Relaxed structures from a DFT study of In on Zn's site at the coherent twin boundary on (111) in ZnTe (F-43m)

They can include metastable forms and reference structures, such as a clean host or a free molecule. Learned potentials proposed many of the starting structures, and made any amorphous part.

A guest at one site (InTe120Zn119, charge +1), relaxed in r2SCAN:
240
Lattice="12.9704 -7.4884 0 0 14.9769 0 0 0 35.3345" pbc="T T T"
Te 6.485 -3.744 2.623
Te 10.808 -3.744 2.623
Te 0 0 2.624
Te 4.324 0 2.623
Te 8.647 0 2.621
Te 2.162 3.744 2.623
Te 6.485 3.744 2.623
Te 10.809 3.744 2.623
Te 0 7.488 2.623
Te 4.323 7.489 2.621
Te 8.647 7.489 2.623
Te 2.162 11.232 2.623
Zn 8.646 -4.992 3.494
Zn 2.162 -1.248 3.494
Zn 6.486 -1.248 3.494
Zn 10.808 -1.247 3.494
Zn 0 2.497 3.494
Zn 4.324 2.497 3.494
Zn 8.647 2.495 3.494
Zn 2.162 6.241 3.494
Zn 6.484 6.241 3.494
Zn 10.808 6.24 3.494
Zn 0 9.984 3.494
Zn 4.324 9.984 3.494
Te 8.644 -4.991 6.149
Te 2.163 -1.249 6.149
Te 6.487 -1.247 6.148
Te 10.806 -1.246 6.148
Te -0.001 2.498 6.149
Te 4.325 2.498 6.149
Te 8.646 2.494 6.148
Te 2.163 6.242 6.148
Te 6.482 6.242 6.148
Te 10.807 6.24 6.149
Te -0.001 9.982 6.149
Te 4.323 9.982 6.148
Zn 10.806 -6.239 7.016
Zn 4.328 -2.499 7.016
Zn 8.647 -2.496 7.028
Zn 2.163 1.25 7.016
Zn 6.485 1.248 7.028
Zn 10.808 1.249 7.028
Zn 0 4.998 7.016
Zn 4.322 4.993 7.027
Zn 8.641 4.99 7.016
Zn 2.162 8.737 7.028
Zn 6.485 8.736 7.028
Zn 0 12.479 7.016
Te 10.799 -6.235 9.69
Te 4.336 -2.504 9.685
Te 8.646 -2.495 9.695
Te 6.485 1.248 9.695
Te 10.807 1.247 9.695
Te 2.169 1.253 9.69
Te -0.001 5.009 9.685
Te 4.323 4.994 9.695
Te 8.632 4.984 9.685
Te 12.969 4.983 9.69
Te 2.162 8.736 9.695
Te 6.483 8.736 9.695
Zn 2.168 -1.253 10.506
Zn -0.001 2.506 10.506
Zn 10.799 6.236 10.506
Zn 8.635 -4.986 10.576
Zn 6.488 -1.244 10.578
Zn 10.802 -1.246 10.578
Zn 4.333 2.503 10.576
Zn 8.647 2.491 10.578
Zn 2.166 6.242 10.578
Zn 6.48 6.244 10.578
Zn -0.001 9.972 10.576
Zn 4.321 9.979 10.578
Te 8.638 -4.987 13.23
Te 2.281 -1.317 13.187
Te 6.499 -1.253 13.231
Te 10.805 -1.232 13.231
Te 4.331 2.501 13.23
Te 8.634 2.486 13.231
Te -0.001 2.635 13.186
Te 6.47 6.235 13.231
Te 10.688 6.171 13.187
Te 2.164 6.256 13.231
Te -0.001 9.975 13.23
Te 4.335 9.975 13.231
Zn 6.479 -3.741 14.135
Zn 10.748 -3.702 14.148
In -0.001 0 14.127
Zn 4.389 0.03 14.148
Zn 8.646 0 14.135
Zn 6.49 3.748 14.135
Zn 10.801 3.671 14.148
Zn 2.22 3.786 14.148
Zn -0.001 7.482 14.135
Zn 4.323 7.489 14.134
Zn 8.58 7.519 14.148
Zn 2.168 11.161 14.148
Te 6.486 -3.745 16.775
Te 10.806 -3.734 16.78
Te 4.333 -0.003 16.78
Te 8.646 0 16.775
Te 6.483 3.743 16.775
Te 10.8 3.737 16.78
Te 2.163 3.754 16.78
Te -0.001 7.49 16.775
Te 4.323 7.488 16.775
Te 8.636 7.485 16.78
Te 2.169 11.225 16.78
Te 0 -0.001 16.922
Zn 10.746 -6.204 17.701
Zn 4.332 -2.501 17.676
Zn 8.637 -2.49 17.675
Zn 10.807 1.236 17.675
Zn 2.223 1.284 17.701
Zn 6.495 1.253 17.675
Zn 0 5.002 17.676
Zn 4.332 4.999 17.675
Zn 8.638 4.987 17.676
Zn 2.162 8.724 17.675
Zn 6.474 8.741 17.675
Zn 0 12.408 17.701
Te 10.803 -6.237 20.327
Te 4.326 -2.498 20.31
Te 8.646 -2.495 20.31
Te 6.487 1.248 20.31
Te 10.808 1.246 20.31
Te 2.168 1.251 20.327
Te 0 4.994 20.31
Te 4.324 4.993 20.31
Te 8.645 4.991 20.31
Te 2.162 8.735 20.31
Te 6.484 8.736 20.31
Te 0 12.474 20.327
Zn 8.636 -4.986 21.208
Zn 2.169 -1.252 21.203
Zn 6.486 -1.247 21.201
Zn 10.807 -1.249 21.201
Zn 0 2.504 21.203
Zn 4.335 2.502 21.208
Zn 8.648 2.494 21.201
Zn 2.163 6.24 21.201
Zn 6.484 6.241 21.201
Zn 10.802 6.236 21.203
Zn 0 9.971 21.208
Zn 4.323 9.983 21.201
Te 8.645 -4.992 23.842
Te 2.163 -1.249 23.839
Te 6.485 -1.248 23.837
Te 10.809 -1.249 23.837
Te 0 2.496 23.839
Te 4.326 2.497 23.842
Te 8.647 2.496 23.837
Te 2.162 6.24 23.837
Te 6.486 6.24 23.837
Te 10.808 6.239 23.839
Te 0 9.982 23.842
Te 4.324 9.984 23.837
Zn 6.483 -3.744 24.73
Zn 10.808 -3.744 24.729
Zn 0 -0.001 24.728
Zn 4.325 -0.001 24.729
Zn 8.647 -0.001 24.728
Zn 2.163 3.745 24.729
Zn 6.488 3.745 24.73
Zn 10.808 3.742 24.729
Zn 0 7.485 24.73
Zn 4.324 7.488 24.728
Zn 8.646 7.488 24.729
Zn 2.163 11.231 24.729
Te 6.485 -3.744 27.379
Te 10.809 -3.745 27.378
Te 0.001 0 27.377
Te 4.324 0 27.378
Te 8.648 -0.001 27.378
Te 2.162 3.744 27.378
Te 6.486 3.744 27.379
Te 10.809 3.744 27.378
Te 0.001 7.487 27.379
Te 4.324 7.488 27.378
Te 8.648 7.488 27.378
Te 2.162 11.232 27.378
Zn 8.647 -4.993 28.264
Zn 2.162 -1.248 28.264
Zn 6.486 -1.248 28.265
Zn 10.809 -1.249 28.265
Zn 0.001 2.496 28.264
Zn 4.324 2.496 28.264
Zn 8.648 2.495 28.265
Zn 2.163 6.24 28.265
Zn 6.486 6.24 28.265
Zn 10.809 6.24 28.264
Zn 0.001 9.984 28.264
Zn 4.324 9.984 28.265
Te 8.647 -4.993 30.906
Te 2.162 -1.248 30.906
Te 6.486 -1.248 30.906
Te 10.809 -1.249 30.906
Te 0 2.496 30.906
Te 4.324 2.496 30.906
Te 8.647 2.496 30.906
Te 2.162 6.24 30.906
Te 6.486 6.24 30.906
Te 10.809 6.24 30.906
Te 0 9.984 30.906
Te 4.324 9.984 30.906
Zn 10.809 -6.241 31.784
Zn 4.324 -2.496 31.784
Zn 8.647 -2.497 31.784
Zn 2.162 1.248 31.784
Zn 6.486 1.248 31.784
Zn 10.809 1.248 31.784
Zn 0.001 4.992 31.784
Zn 4.324 4.992 31.784
Zn 8.647 4.992 31.784
Zn 2.162 8.736 31.784
Zn 6.486 8.736 31.784
Zn 0 12.48 31.784
Te 10.809 -6.241 34.432
Te 4.324 -2.496 34.431
Te 8.647 -2.497 34.431
Te 2.162 1.248 34.432
Te 6.485 1.248 34.431
Te 10.809 1.248 34.431
Te 0 4.992 34.431
Te 4.324 4.992 34.431
Te 8.647 4.992 34.431
Te 2.162 8.736 34.431
Te 6.486 8.736 34.431
Te 0 12.481 34.432
Zn 6.485 -3.744 35.306
Zn 10.809 -3.744 35.307
Zn 0 0 35.307
Zn 4.324 0 35.307
Zn 8.647 0 35.305
Zn 2.162 3.744 35.307
Zn 6.486 3.744 35.306
Zn 10.809 3.744 35.307
Zn 0 7.488 35.306
Zn 4.324 7.488 35.305
Zn 8.647 7.488 35.307
Zn 2.162 11.233 35.307

A guest at one site (InTe120Zn119, charge +1), relaxed in r2SCAN:
240
Lattice="12.9704 -7.4884 0 0 14.9769 0 0 0 35.3345" pbc="T T T"
Zn 6.49 -3.747 -0.002
Zn 10.802 -3.671 0.011
Zn 4.389 -0.03 0.011
Zn 8.647 0 -0.003
Zn 6.48 3.741 -0.002
Zn 10.75 3.702 0.011
Zn 2.169 3.816 0.011
Zn 0 7.495 -0.002
Zn 4.324 7.489 -0.003
Zn 8.581 7.459 0.011
Zn 2.221 11.191 0.011
Te 6.484 -3.743 2.637
Te 10.8 -3.737 2.643
Te 4.333 0.004 2.643
Te 8.647 0 2.637
Te 6.487 3.745 2.637
Te 10.807 3.734 2.643
Te 2.17 3.751 2.643
Te 0 7.487 2.637
Te 4.324 7.489 2.637
Te 8.637 7.492 2.643
Te 2.164 11.222 2.643
Te 0 0 2.785
Zn 8.638 -4.987 3.538
Zn 6.496 -1.252 3.537
Zn 10.808 -1.236 3.537
Zn 4.332 2.502 3.538
Zn 8.638 2.49 3.537
Zn 6.475 6.236 3.537
Zn 2.163 6.252 3.537
Zn 0 9.975 3.538
Zn 4.333 9.978 3.537
Zn 2.224 -1.284 3.563
Zn 0 2.569 3.563
Zn 10.747 6.205 3.563
Te 8.645 -4.991 6.172
Te 2.167 -1.251 6.188
Te 6.487 -1.248 6.172
Te 10.808 -1.246 6.172
Te 0 2.503 6.189
Te 4.326 2.498 6.172
Te 8.646 2.495 6.172
Te 2.162 6.242 6.172
Te 6.484 6.241 6.172
Te 10.803 6.237 6.188
Te 0 9.983 6.172
Te 4.324 9.984 6.172
Zn 10.802 -6.236 7.071
Zn 4.335 -2.502 7.075
Zn 8.648 -2.494 7.068
Zn 6.486 1.247 7.068
Zn 10.807 1.248 7.068
Zn 2.169 1.252 7.071
Zn 0 5.006 7.075
Zn 4.323 4.994 7.068
Zn 8.636 4.986 7.075
Zn 2.164 8.737 7.068
Zn 6.484 8.735 7.068
Zn 0 12.473 7.071
Te 10.808 -6.24 9.716
Te 4.325 -2.497 9.719
Te 8.647 -2.496 9.714
Te 2.162 1.248 9.716
Te 6.485 1.248 9.714
Te 10.808 1.249 9.714
Te 0 4.995 9.719
Te 4.323 4.992 9.714
Te 8.645 4.991 9.719
Te 2.162 8.737 9.714
Te 6.485 8.736 9.714
Te 0 12.481 9.716
Zn 8.646 -4.992 10.605
Zn 2.162 -1.248 10.605
Zn 6.487 -1.248 10.606
Zn 10.807 -1.247 10.606
Zn 0 2.497 10.605
Zn 4.324 2.497 10.605
Zn 8.646 2.494 10.606
Zn 2.163 6.242 10.606
Zn 6.483 6.241 10.606
Zn 10.808 6.24 10.605
Zn 0 9.983 10.605
Zn 4.324 9.983 10.606
Te 8.647 -4.992 13.243
Te 2.162 -1.248 13.243
Te 6.486 -1.248 13.244
Te 10.808 -1.248 13.244
Te 0 2.496 13.243
Te 4.324 2.496 13.243
Te 8.647 2.496 13.244
Te 2.162 6.241 13.244
Te 6.485 6.241 13.244
Te 10.809 6.24 13.243
Te 0 9.985 13.243
Te 4.324 9.984 13.244
Zn 6.485 -3.744 14.125
Zn 10.809 -3.744 14.125
Zn 0 0 14.125
Zn 4.324 0 14.125
Zn 8.647 0 14.126
Zn 2.162 3.744 14.125
Zn 6.485 3.744 14.125
Zn 10.809 3.744 14.125
Zn 0 7.488 14.125
Zn 4.324 7.488 14.126
Zn 8.647 7.489 14.125
Zn 2.162 11.232 14.125
Te 6.485 -3.744 16.768
Te 10.809 -3.744 16.768
Te 0 0 16.768
Te 4.324 0 16.768
Te 8.647 0 16.769
Te 2.162 3.744 16.768
Te 6.485 3.744 16.768
Te 10.809 3.744 16.768
Te 0 7.488 16.768
Te 4.324 7.488 16.769
Te 8.647 7.488 16.768
Te 2.162 11.233 16.768
Zn 10.809 -6.241 17.647
Zn 4.324 -2.496 17.647
Zn 8.647 -2.497 17.647
Zn 2.162 1.248 17.647
Zn 6.485 1.248 17.647
Zn 10.809 1.248 17.647
Zn 0 4.992 17.647
Zn 4.324 4.992 17.647
Zn 8.647 4.992 17.647
Zn 2.162 8.736 17.647
Zn 6.486 8.736 17.647
Zn 0 12.481 17.647
Te 10.809 -6.241 20.294
Te 4.324 -2.496 20.294
Te 8.647 -2.497 20.294
Te 2.162 1.248 20.294
Te 6.486 1.248 20.294
Te 10.809 1.248 20.294
Te 0 4.992 20.294
Te 4.324 4.992 20.294
Te 8.647 4.992 20.294
Te 2.162 8.736 20.294
Te 6.486 8.736 20.294
Te 0 12.481 20.294
Zn 8.647 -4.993 21.169
Zn 2.162 -1.248 21.169
Zn 6.486 -1.248 21.168
Zn 10.809 -1.248 21.168
Zn 0 2.496 21.169
Zn 4.324 2.496 21.169
Zn 8.647 2.496 21.168
Zn 2.162 6.24 21.168
Zn 6.485 6.24 21.168
Zn 10.809 6.24 21.169
Zn 0 9.984 21.169
Zn 4.324 9.984 21.168
Te 8.647 -4.992 23.82
Te 2.162 -1.248 23.82
Te 6.486 -1.248 23.819
Te 10.808 -1.248 23.819
Te 0 2.496 23.82
Te 4.324 2.496 23.82
Te 8.648 2.495 23.819
Te 2.163 6.24 23.819
Te 6.485 6.241 23.819
Te 10.809 6.24 23.82
Te 0 9.984 23.82
Te 4.324 9.984 23.819
Zn 6.484 -3.744 24.695
Zn 10.809 -3.744 24.696
Zn 0 0 24.696
Zn 4.324 0 24.696
Zn 8.647 0 24.698
Zn 2.162 3.744 24.696
Zn 6.487 3.745 24.695
Zn 10.809 3.743 24.696
Zn 0 7.487 24.695
Zn 4.324 7.488 24.698
Zn 8.647 7.488 24.696
Zn 2.162 11.232 24.696
Te 6.482 -3.742 27.36
Te 10.808 -3.743 27.361
Te 0.001 0 27.362
Te 4.326 0 27.361
Te 8.647 0 27.363
Te 2.164 3.745 27.361
Te 6.489 3.746 27.36
Te 10.809 3.742 27.361
Te 0 7.484 27.36
Te 4.324 7.488 27.363
Te 8.645 7.489 27.361
Te 2.163 11.23 27.361
Zn 8.643 -4.99 28.228
Zn 2.164 -1.249 28.227
Zn 6.487 -1.248 28.239
Zn 10.808 -1.248 28.239
Zn 0.001 2.498 28.227
Zn 4.328 2.498 28.228
Zn 8.647 2.495 28.239
Zn 2.163 6.241 28.239
Zn 6.485 6.24 28.239
Zn 10.807 6.239 28.227
Zn 0.001 9.979 28.228
Zn 4.324 9.984 28.239
Te 8.633 -4.984 30.884
Te 2.171 -1.253 30.888
Te 6.486 -1.248 30.894
Te 10.808 -1.248 30.894
Te 0 2.506 30.888
Te 4.338 2.504 30.884
Te 8.647 2.495 30.894
Te 2.163 6.241 30.894
Te 6.485 6.241 30.894
Te 10.8 6.235 30.888
Te 0 9.968 30.884
Te 4.324 9.983 30.894
Zn 10.801 -6.236 31.701
Zn 2.17 1.253 31.699
Zn 0 12.471 31.7
Zn 4.335 -2.502 31.771
Zn 8.648 -2.491 31.773
Zn 6.49 1.244 31.773
Zn 10.804 1.246 31.773
Zn 0 5.005 31.771
Zn 4.323 4.998 31.773
Zn 8.636 4.986 31.771
Zn 2.167 8.734 31.773
Zn 6.481 8.733 31.773
Te 10.689 -6.171 34.384
Te 4.331 -2.5 34.427
Te 8.634 -2.486 34.428
Te 10.806 1.232 34.428
Te 2.281 1.317 34.383
Te 6.5 1.254 34.428
Te 0 5.001 34.427
Te 4.336 5.002 34.428
Te 8.639 4.988 34.427
Te 2.164 8.721 34.428
Te 6.471 8.742 34.428
Te 0 12.342 34.383
In 0 0 35.324
